Relaxed surfaces of SnMgB2O6 (R-3)

Miller indices refer to the conventional cell with roughly a = 4.7 Å, c = 14.8 Å. A slab's termination, or an adsorbate's site, needn't be the most stable one. Unless it was free, the lattice is the bulk crystal's, which may come from another functional.

A (10-14) slab (8 B, 4 Mg, 24 O and 4 Sn atoms), relaxed in r2SCAN:
40
Lattice="4.7147 0 0 0 7.3771 0 0 0 24.2356" pbc="T T F"
O 0.727 1.574 7.204
O 3.909 5.289 7.169
B 0.047 2.492 7.844
O 3.343 2.555 7.841
O 1.328 6.128 7.872
B 4.653 6.146 7.925
Mg 2.275 0.711 8.031
Sn 2.404 4.36 8.106
O 0.678 3.462 8.694
O 4.003 7.037 8.783
O 1.657 0.942 9.986
O 3.052 4.64 10.003
O 3.735 1.817 10.731
Mg 0.029 3.657 10.721
O 0.984 5.55 10.725
Sn 4.697 7.364 10.706
B 2.358 1.817 10.784
B 2.357 5.552 10.769
O 3.046 6.442 11.549
O 1.689 2.709 11.586
O 0.668 0.304 12.65
O 4.026 3.948 12.687
O 3.337 1.197 13.505
B 4.714 1.196 13.451
Sn 2.375 3.026 13.529
B 0 4.838 13.466
O 1.373 4.84 13.51
Mg 2.329 6.734 13.515
O 0.7 2.071 14.25
O 4.02 5.751 14.233
O 3.069 3.353 15.452
O 1.679 6.928 15.541
Sn 4.668 6.03 16.129
Mg 0.082 2.303 16.205
B 2.419 4.244 16.311
B 2.31 0.521 16.391
O 3.729 0.458 16.395
O 1.029 4.262 16.364
O 1.63 1.439 17.031
O 3.163 5.102 17.067

A (01-12) slab (6 B, 3 Mg, 18 O and 3 Sn atoms), relaxed in r2SCAN:
30
Lattice="4.7147 0 0 0 5.6739 0 0 0 27.146" pbc="T T F"
O 3.554 3.888 8.378
B 0.131 3.854 8.767
O 0.953 4.974 8.985
O 0.742 2.659 9.176
Sn 2.344 3.718 9.95
Mg 0.064 0.89 9.998
O 3.044 1.863 10.669
O 3.882 4.788 10.876
O 1.327 4.152 11.744
O 1 1.341 11.777
B 2.377 1.343 11.77
B 4.665 4.161 11.812
O 3.055 0.801 12.836
O 4.02 3.546 12.865
Sn 0 1.756 13.573
Mg 2.357 4.593 13.573
O 1.659 2.711 14.31
O 0.695 5.64 14.281
B 0.049 5.025 15.334
B 2.337 2.169 15.376
O 3.715 2.171 15.369
O 3.388 5.034 15.402
O 0.833 4.398 16.27
O 1.671 1.649 16.477
Mg 4.65 2.622 17.148
Sn 2.371 5.468 17.196
O 3.972 0.854 17.97
O 3.762 4.212 18.161
B 4.584 5.332 18.379
O 1.161 5.298 18.768

A (10-17) slab (24 B, 12 Mg, 72 O and 12 Sn atoms), relaxed in r2SCAN:
120
Lattice="9.4295 0 0 -2.3574 10.7495 0 0 0 25.7793" pbc="T T F"
O 3.914 3.919 7.2
O -0.876 4.001 7.171
O 1.391 4.646 7.323
B 0.021 4.908 7.572
O 5.996 4.924 7.692
B 4.647 4.962 7.688
Mg 2.064 6.423 7.759
O 5.526 0.446 8.092
O 0.781 0.562 8.091
O -0.153 6.169 8.114
O 3.973 6.108 8.204
Sn 2.444 3.196 8.322
Sn 7.071 3.37 8.322
O 3.395 1.442 8.533
B 0.052 1.557 8.547
O 8.071 1.589 8.539
B 4.817 1.445 8.559
O 6.349 7.747 9.034
O 1.639 7.833 9.001
O 5.394 2.585 9.186
O 0.68 2.681 9.172
Mg -0.1 10.612 9.192
Mg 4.694 10.644 9.186
O -0.989 8.772 9.505
O 3.746 8.791 9.533
B 7.047 8.783 9.54
B 2.379 8.852 9.566
O 3.062 4.137 10.033
O 7.788 4.204 10.025
Sn -0.043 7.022 9.986
Sn 4.748 7.014 9.965
O 6.402 9.87 10.121
O 1.676 9.874 10.154
O 1.019 5.266 10.45
B 2.388 5.239 10.526
O 5.703 5.246 10.507
B 7.072 5.269 10.521
O 1.666 0.605 11.005
O 6.389 0.593 11.008
Mg 4.743 3.433 11.024
Mg 0.027 3.454 11.014
O 3.08 6.317 11.008
O 7.765 6.338 11.035
B 2.359 1.661 11.547
O 3.734 1.652 11.514
B 7.081 1.657 11.529
O 8.456 1.656 11.49
O 0.669 7.791 11.792
O 5.382 7.79 11.818
Sn 2.345 10.623 11.949
Sn 7.051 10.615 11.929
O 1.685 2.737 12.07
O 6.405 2.733 12.053
B -0.004 8.843 12.371
B 4.709 8.845 12.375
O -1.382 8.859 12.397
O 3.329 8.864 12.392
O -0.695 4.275 12.828
O 4.021 4.263 12.834
Mg 2.374 7.071 12.874
Mg 7.056 7.083 12.905
O 5.408 9.892 12.945
O 0.695 9.879 12.951
B 0.004 5.312 13.408
O 1.382 5.295 13.383
B 4.72 5.31 13.404
O 6.1 5.291 13.387
O 0.673 0.667 13.71
O 5.382 0.672 13.727
Sn 7.084 3.531 13.83
Sn 2.379 3.539 13.851
O -0.669 6.364 13.987
O 4.048 6.365 13.961
B -0.002 1.744 14.232
O 3.331 1.749 14.29
B 4.705 1.748 14.25
O 8.053 1.753 14.266
O 1.665 7.817 14.744
O 0.691 2.8 14.775
O 5.398 2.811 14.771
O 6.349 7.837 14.771
Mg -0.027 10.7 14.766
Mg 4.686 10.722 14.756
O -1.019 8.888 15.33
B 2.358 8.885 15.259
O 3.727 8.909 15.273
B 7.041 8.916 15.253
O 7.753 4.28 15.626
O 3.027 4.284 15.658
O 6.368 10.017 15.747
Sn 0.043 7.133 15.793
Sn 4.681 7.14 15.814
O 1.642 9.95 15.755
B 7.051 5.302 16.214
B 2.382 5.371 16.24
O 5.684 5.363 16.247
O 0.989 5.382 16.274
O 1.677 0.724 16.607
O 6.393 0.82 16.594
Mg 0.1 3.542 16.587
Mg 4.735 3.51 16.593
O 3.081 6.407 16.746
O 7.79 6.322 16.778
B 2.306 1.848 17.232
O 3.716 1.816 17.24
B 6.969 1.96 17.221
O 8.391 1.963 17.246
Sn 4.716 0.035 17.457
Sn 9.343 0.209 17.457
O 5.457 8.046 17.575
O 1.577 2.843 17.688
O 6.261 2.959 17.687
O 0.153 7.986 17.666
Mg 7.365 7.731 18.021
O 3.433 9.231 18.087
B 4.782 9.193 18.091
B -0.021 9.247 18.208
O -1.391 9.508 18.456
O 0.876 10.153 18.608
O 5.515 10.236 18.58

A (11-26) slab (12 B, 6 Mg, 36 O and 6 Sn atoms), relaxed in r2SCAN:
60
Lattice="7.3771 0 0 -3.0132 7.5899 0 0 0 26.557" pbc="T T F"
O -0.705 7.018 8.455
B 2.848 0.714 8.59
O 4.262 0.634 8.714
O 2.063 1.794 8.747
O 0.339 4.474 8.791
O 3.069 5.571 9.122
Sn 1.155 6.241 9.137
Mg -2.356 6.232 9.265
O 4.283 3.57 9.455
B 3.21 4.256 9.74
B -0.484 4.127 9.824
O -0.502 2.831 10.275
O 0.359 0.185 10.516
O -1.216 5.126 10.463
Sn 1.369 2.049 10.614
Mg 4.945 2.106 10.615
O 2.246 3.932 10.716
O 1.076 6.504 11.139
O 3.166 1.11 11.159
B 0.163 7.421 11.64
B 3.885 7.423 11.553
O 6.004 0.75 12.042
O 3.919 6.12 12.021
O 4.743 3.384 12.337
Mg 2.061 5.162 12.424
Sn -1.646 5.178 12.477
O -0.738 7.032 12.598
O 1.057 2.066 12.689
O 0.179 4.27 12.745
B 0.175 2.98 13.214
B 3.878 3.022 13.343
O 3.873 1.731 13.812
O 2.995 3.935 13.868
O 1.777 6.559 13.959
Mg 1.991 0.84 14.133
Sn 5.698 0.823 14.08
O -0.69 2.618 14.22
O -1.952 5.252 14.515
O -2.88 7.471 14.536
B 0.876 6.171 14.917
B 4.531 6.169 15.004
O 0.886 4.892 15.398
O -0.037 7.088 15.418
O 1.806 2.07 15.841
Mg -0.893 3.895 15.942
Sn 2.683 3.953 15.943
O 3.693 5.816 16.041
O 5.268 0.876 16.093
O 4.554 3.17 16.282
B 4.536 1.874 16.733
B 0.842 1.745 16.817
O -0.231 2.431 17.102
Mg 3.395 7.359 17.292
O 0.984 0.431 17.435
Sn -0.116 7.351 17.42
O 3.713 1.528 17.766
O 1.99 4.208 17.81
O -0.21 5.368 17.843
B 1.205 5.287 17.967
O 1.744 6.574 18.102
